Relaxed crystal structures

PrPdBi (F-43m), relaxed in r2SCAN+rVV10:
{"group": "F-43m", "cell": {"a": 6.825}, "sites": [["Pr", "4a", 0, 0, 0], ["Bi", "4b", 0.5, 0.5, 0.5], ["Pd", "4c", 0.25, 0.25, 0.25]]}

PrYCl6 (P-6), relaxed in r2SCAN+rVV10:
{"group": "P-6", "cell": {"a": 7.374, "c": 4.168}, "sites": [["Pr", "1c", "1/3", "2/3", 0], ["Y", "1f", "2/3", "1/3", 0.5], ["Cl", "3j", 0.3942, 0.0931, 0], ["Cl", "3k", 0.6191, 0.9207, 0.5]]}

PrYCl6 (P-6), relaxed in r2SCAN:
{"group": "P-6", "cell": {"a": 7.464, "c": 4.166}, "sites": [["Pr", "1c", "1/3", "2/3", 0], ["Y", "1f", "2/3", "1/3", 0.5], ["Cl", "3j", 0.3975, 0.0943, 0], ["Cl", "3k", 0.6158, 0.9195, 0.5]]}

PrScCl6 (P-6), relaxed in r2SCAN+rVV10:
{"group": "P-6", "cell": {"a": 7.584, "c": 3.837}, "sites": [["Pr", "1c", "1/3", "2/3", 0], ["Sc", "1f", "2/3", "1/3", 0.5], ["Cl", "3j", 0.4148, 0.107, 0], ["Cl", "3k", 0.6263, 0.9132, 0.5]]}

LaPrCl6 (P-6), relaxed in r2SCAN+rVV10:
{"group": "P-6", "cell": {"a": 7.442, "c": 4.336}, "sites": [["Pr", "1c", "1/3", "2/3", 0], ["La", "1f", "2/3", "1/3", 0.5], ["Cl", "3j", 0.3849, 0.0836, 0], ["Cl", "3k", 0.6128, 0.9124, 0.5]]}

PbPrCl5 (P-6m2), relaxed in r2SCAN+rVV10:
{"group": "P-6m2", "cell": {"a": 4.882, "c": 8.987}, "sites": [["Pr", "1c", "1/3", "2/3", 0], ["Pb", "1f", "2/3", "1/3", 0.5], ["Cl", "1a", 0, 0, 0], ["Cl", "2h", "1/3", "2/3", 0.3336], ["Cl", "2i", "2/3", "1/3", 0.1687]]}
